Relaxed crystal structures

CrB11S12O54 (P1), relaxed in r2SCAN+rVV10:
{"group": "P1", "cell": {"a": 8.869, "b": 10.935, "c": 9.55, "alpha": 113.82, "beta": 80.73, "gamma": 89.06}, "sites": [["Cr", "1a", 0.5826, 0.0432, 0.86], ["B", "1a", 0.1413, 0.2808, 0.427], ["B", "1a", 0.6949, 0.3971, 0.2493], ["B", "1a", 0.3009, 0.6147, 0.7675], ["B", "1a", 0.8556, 0.7268, 0.569], ["B", "1a", 0.4771, 0.9419, 0.0886], ["B", "1a", 0.0493, 0.0576, 0.9048], ["B", "1a", 0.6384, 0.2881, 0.4338], ["B", "1a", 0.1947, 0.3809, 0.2347], ["B", "1a", 0.8071, 0.6239, 0.7576], ["B", "1a", 0.3511, 0.7088, 0.5661], ["B", "1a", 0.9801, 0.9552, 0.0973], ["S", "1a", 0.7845, 0.2036, 0.9667], ["S", "1a", 0.8955, 0.1318, 0.4024], ["S", "1a", 0.941, 0.5421, 0.272], ["S", "1a", 0.0594, 0.4631, 0.7305], ["S", "1a", 0.1011, 0.877, 0.6037], ["S", "1a", 0.2293, 0.7961, 0.0707], ["S", "1a", 0.2798, 0.2137, 0.9296], ["S", "1a", 0.4019, 0.126, 0.3906], ["S", "1a", 0.4309, 0.5351, 0.2634], ["S", "1a", 0.5654, 0.4658, 0.7377], ["S", "1a", 0.5912, 0.8518, 0.5581], ["S", "1a", 0.7398, 0.7937, 0.0581], ["O", "1a", 0.9916, 0.9638, 0.9558], ["O", "1a", 0.7246, 0.3453, 0.0728], ["O", "1a", 0.0481, 0.1736, 0.4476], ["O", "1a", 0.7086, 0.1068, 1.0212], ["O", "1a", 0.9114, 0.0869, 0.2276], ["O", "1a", 0.7946, 0.2624, 0.469], ["O", "1a", 0.9511, 0.1941, 0.9736], ["O", "1a", 0.7502, 0.1717, 0.8126], ["O", "1a", 0.8424, 0.0347, 0.4557], ["O", "1a", 0.1432, 0.2838, 0.2837], ["O", "1a", 0.8843, 0.6804, 0.3962], ["O", "1a", 0.2096, 0.5044, 0.7834], ["O", "1a", 0.8396, 0.4428, 0.3062], ["O", "1a", 0.0822, 0.4158, 0.5548], ["O", "1a", 0.9635, 0.5953, 0.7895], ["O", "1a", 0.0921, 0.5128, 0.3105], ["O", "1a", 0.9453, 0.5368, 0.122], ["O", "1a", -0.0015, 0.3678, 0.783], ["O", "1a", 0.3039, 0.6159, 0.6232], ["O", "1a", 0.0511, 0.0138, 0.7331], ["O", "1a", 0.3822, 0.8368, 0.1145], ["O", "1a", -0.0055, 0.7792, 0.634], ["O", "1a", 0.2398, 0.7491, 0.8957], ["O", "1a", 0.1314, 0.9287, 0.1371], ["O", "1a", 0.2505, 0.84, 0.6386], ["O", "1a", 0.1053, 0.8781, 0.4565], ["O", "1a", 0.1757, 0.7006, 0.1259], ["O", "1a", 0.4851, 0.9361, 0.9427], ["O", "1a", 0.204, 0.3411, 0.0652], ["O", "1a", 0.5516, 0.174, 0.441], ["O", "1a", 0.1994, 0.0957, 0.9463], ["O", "1a", 0.4183, 0.0811, 0.2158], ["O", "1a", 0.2968, 0.2543, 0.4595], ["O", "1a", 0.4347, 0.1965, 0.9627], ["O", "1a", 0.2702, 0.2211, 0.7873], ["O", "1a", 0.3552, 0.0261, 0.4416], ["O", "1a", 0.6425, 0.2996, 0.2958], ["O", "1a", 0.3535, 0.6629, 0.3946], ["O", "1a", 0.7166, 0.5162, 0.7777], ["O", "1a", 0.3475, 0.4203, 0.2808], ["O", "1a", 0.5733, 0.4197, 0.5639], ["O", "1a", 0.4556, 0.5909, 0.806], ["O", "1a", 0.5856, 0.5203, 0.3053], ["O", "1a", 0.4356, 0.5397, 0.1178], ["O", "1a", 0.5287, 0.3654, 0.7909], ["O", "1a", 0.8068, 0.6279, 0.6154], ["O", "1a", 0.5132, -0.0143, 0.6627], ["O", "1a", 0.8895, 0.8428, 0.1059], ["O", "1a", 0.5061, 0.7468, 0.5983], ["O", "1a", 0.753, 0.7594, 0.8848], ["O", "1a", 0.6288, 0.9173, 0.135], ["O", "1a", 0.7378, 0.8516, 0.6279], ["O", "1a", 0.6167, 0.8238, 0.3985], ["O", "1a", 0.702, 0.6841, 0.0939]]}

NiB12S11O54 (P1), relaxed in r2SCAN+rVV10:
{"group": "P1", "cell": {"a": 8.833, "b": 10.863, "c": 9.469, "alpha": 114.02, "beta": 82.35, "gamma": 88.98}, "sites": [["B", "1a", 0.526, 0.0482, 0.9018], ["B", "1a", 0.1387, 0.282, 0.4316], ["B", "1a", 0.6855, 0.388, 0.2473], ["B", "1a", 0.304, 0.6122, 0.7693], ["B", "1a", 0.855, 0.7164, 0.5702], ["B", "1a", 0.4722, 0.9504, 0.1001], ["B", "1a", 0.0254, 0.0528, 0.9012], ["B", "1a", 0.6371, 0.2814, 0.4348], ["B", "1a", 0.191, 0.3819, 0.2385], ["B", "1a", 0.8049, 0.6187, 0.7649], ["B", "1a", 0.3537, 0.714, 0.5768], ["B", "1a", 0.9741, 0.9519, 0.0939], ["Ni", "1a", 0.763, 0.2122, 0.9225], ["S", "1a", 0.8981, 0.1263, 0.3957], ["S", "1a", 0.9317, 0.5349, 0.2689], ["S", "1a", 0.0592, 0.4617, 0.7354], ["S", "1a", 0.0992, 0.8672, 0.6005], ["S", "1a", 0.2295, 0.7962, 0.0711], ["S", "1a", 0.269, 0.2054, 0.9325], ["S", "1a", 0.3952, 0.1277, 0.4028], ["S", "1a", 0.4301, 0.5384, 0.2761], ["S", "1a", 0.5662, 0.4595, 0.7407], ["S", "1a", 0.5948, 0.8662, 0.5982], ["S", "1a", 0.7315, 0.7971, 0.0671], ["O", "1a", 0.9767, 0.9535, 0.9496], ["O", "1a", 0.6919, 0.3534, 0.0828], ["O", "1a", 0.0495, 0.171, 0.4482], ["O", "1a", 0.6727, 0.0783, 0.9477], ["O", "1a", 0.9126, 0.0876, 0.2214], ["O", "1a", 0.7949, 0.2558, 0.4695], ["O", "1a", 0.9419, 0.1844, 0.9673], ["O", "1a", 0.7841, 0.1602, 0.7334], ["O", "1a", 0.85, 0.021, 0.4375], ["O", "1a", 0.1404, 0.2838, 0.2869], ["O", "1a", 0.8698, 0.6707, 0.3965], ["O", "1a", 0.2123, 0.5022, 0.7863], ["O", "1a", 0.8394, 0.4282, 0.2971], ["O", "1a", 0.0759, 0.4167, 0.5594], ["O", "1a", 0.9627, 0.5945, 0.8006], ["O", "1a", 0.0872, 0.5117, 0.3078], ["O", "1a", 0.9318, 0.5334, 0.1197], ["O", "1a", 0.0024, 0.3632, 0.7853], ["O", "1a", 0.3077, 0.6143, 0.6247], ["O", "1a", 0.038, 0.0032, 0.7258], ["O", "1a", 0.3835, 0.8399, 0.1176], ["O", "1a", 0.0045, 0.7598, 0.6247], ["O", "1a", 0.2436, 0.7478, 0.8946], ["O", "1a", 0.1305, 0.9274, 0.1336], ["O", "1a", 0.2509, 0.8432, 0.6467], ["O", "1a", 0.1044, 0.8646, 0.4503], ["O", "1a", 0.1782, 0.6989, 0.1248], ["O", "1a", 0.4719, 0.9516, 0.9543], ["O", "1a", 0.2049, 0.3378, 0.0652], ["O", "1a", 0.5484, 0.1708, 0.452], ["O", "1a", 0.1817, 0.092, 0.9512], ["O", "1a", 0.4098, 0.0847, 0.2271], ["O", "1a", 0.2949, 0.2588, 0.4702], ["O", "1a", 0.4249, 0.1808, 0.9693], ["O", "1a", 0.2667, 0.211, 0.787], ["O", "1a", 0.3438, 0.0279, 0.4523], ["O", "1a", 0.6366, 0.2875, 0.2933], ["O", "1a", 0.3594, 0.6705, 0.4045], ["O", "1a", 0.7184, 0.5085, 0.7858], ["O", "1a", 0.3407, 0.4253, 0.2924], ["O", "1a", 0.5751, 0.4151, 0.566], ["O", "1a", 0.459, 0.5861, 0.8102], ["O", "1a", 0.5809, 0.5198, 0.3263], ["O", "1a", 0.436, 0.5407, 0.128], ["O", "1a", 0.5276, 0.3575, 0.7923], ["O", "1a", 0.8042, 0.6188, 0.6197], ["O", "1a", 0.5294, 0.0005, 0.726], ["O", "1a", 0.8849, 0.8421, 0.1128], ["O", "1a", 0.5062, 0.7567, 0.6249], ["O", "1a", 0.743, 0.7534, 0.8914], ["O", "1a", 0.6291, 0.9271, 0.1359], ["O", "1a", 0.7511, 0.8456, 0.6369], ["O", "1a", 0.5935, 0.8642, 0.4488], ["O", "1a", 0.684, 0.6967, 0.1171]]}

FeB12S11O54 (P1), relaxed in r2SCAN+rVV10:
{"group": "P1", "cell": {"a": 8.843, "b": 10.941, "c": 9.419, "alpha": 114.26, "beta": 82.2, "gamma": 89.08}, "sites": [["B", "1a", 0.526, 0.0482, 0.9018], ["B", "1a", 0.1404, 0.2887, 0.4335], ["B", "1a", 0.6871, 0.393, 0.241], ["B", "1a", 0.3054, 0.622, 0.7697], ["B", "1a", 0.8593, 0.7199, 0.5689], ["B", "1a", 0.472, 0.9541, 0.1003], ["B", "1a", 0.0329, 0.0543, 0.9051], ["B", "1a", 0.639, 0.2907, 0.4328], ["B", "1a", 0.1925, 0.3848, 0.2366], ["B", "1a", 0.8077, 0.6232, 0.7653], ["B", "1a", 0.3557, 0.7195, 0.5735], ["B", "1a", 0.9746, 0.9562, 0.1004], ["Fe", "1a", 0.77, 0.2097, 0.9302], ["S", "1a", 0.8969, 0.137, 0.4042], ["S", "1a", 0.9345, 0.5388, 0.2647], ["S", "1a", 0.0638, 0.469, 0.7379], ["S", "1a", 0.1015, 0.8728, 0.5999], ["S", "1a", 0.2299, 0.8021, 0.0745], ["S", "1a", 0.2731, 0.204, 0.931], ["S", "1a", 0.3981, 0.1355, 0.4041], ["S", "1a", 0.4305, 0.5414, 0.2705], ["S", "1a", 0.5648, 0.4697, 0.7389], ["S", "1a", 0.599, 0.8688, 0.5962], ["S", "1a", 0.7315, 0.8024, 0.0693], ["O", "1a", 0.9796, 0.9575, 0.9544], ["O", "1a", 0.6927, 0.3573, 0.0727], ["O", "1a", 0.0496, 0.1806, 0.4535], ["O", "1a", 0.6755, 0.0835, 0.9483], ["O", "1a", 0.9116, 0.0911, 0.2272], ["O", "1a", 0.7964, 0.2671, 0.4703], ["O", "1a", 0.9421, 0.1847, 0.9731], ["O", "1a", 0.7687, 0.2066, 0.7649], ["O", "1a", 0.8455, 0.0389, 0.456], ["O", "1a", 0.1419, 0.2887, 0.2871], ["O", "1a", 0.8737, 0.6741, 0.3942], ["O", "1a", 0.2163, 0.5124, 0.7881], ["O", "1a", 0.8404, 0.4333, 0.2916], ["O", "1a", 0.0794, 0.4239, 0.5606], ["O", "1a", 0.9638, 0.5992, 0.804], ["O", "1a", 0.089, 0.514, 0.3038], ["O", "1a", 0.9356, 0.5383, 0.1151], ["O", "1a", 0.0119, 0.3701, 0.788], ["O", "1a", 0.3065, 0.623, 0.624], ["O", "1a", 0.0394, 0.007, 0.7292], ["O", "1a", 0.3831, 0.8462, 0.1221], ["O", "1a", 0.0089, 0.7646, 0.623], ["O", "1a", 0.2436, 0.7564, 0.8972], ["O", "1a", 0.1295, 0.9323, 0.141], ["O", "1a", 0.2548, 0.8493, 0.6427], ["O", "1a", 0.1038, 0.8729, 0.4504], ["O", "1a", 0.1796, 0.7037, 0.1258], ["O", "1a", 0.4709, 0.9531, 0.9534], ["O", "1a", 0.2074, 0.337, 0.0618], ["O", "1a", 0.5512, 0.1808, 0.4514], ["O", "1a", 0.1876, 0.0913, 0.9515], ["O", "1a", 0.4114, 0.0898, 0.2268], ["O", "1a", 0.2965, 0.265, 0.4712], ["O", "1a", 0.4284, 0.1817, 0.9699], ["O", "1a", 0.2713, 0.2064, 0.7831], ["O", "1a", 0.3495, 0.0369, 0.4557], ["O", "1a", 0.6397, 0.2933, 0.2881], ["O", "1a", 0.362, 0.6739, 0.3996], ["O", "1a", 0.718, 0.5147, 0.7854], ["O", "1a", 0.342, 0.43, 0.2906], ["O", "1a", 0.5768, 0.4248, 0.5621], ["O", "1a", 0.4622, 0.5985, 0.8075], ["O", "1a", 0.5831, 0.5232, 0.3179], ["O", "1a", 0.4339, 0.5419, 0.1211], ["O", "1a", 0.518, 0.3702, 0.7901], ["O", "1a", 0.8099, 0.6229, 0.6188], ["O", "1a", 0.5339, 0.0022, 0.726], ["O", "1a", 0.8838, 0.8476, 0.1185], ["O", "1a", 0.5089, 0.7601, 0.6208], ["O", "1a", 0.7464, 0.7582, 0.892], ["O", "1a", 0.6292, 0.9316, 0.1368], ["O", "1a", 0.7542, 0.848, 0.6364], ["O", "1a", 0.5992, 0.8683, 0.4466], ["O", "1a", 0.6825, 0.7025, 0.1186]]}
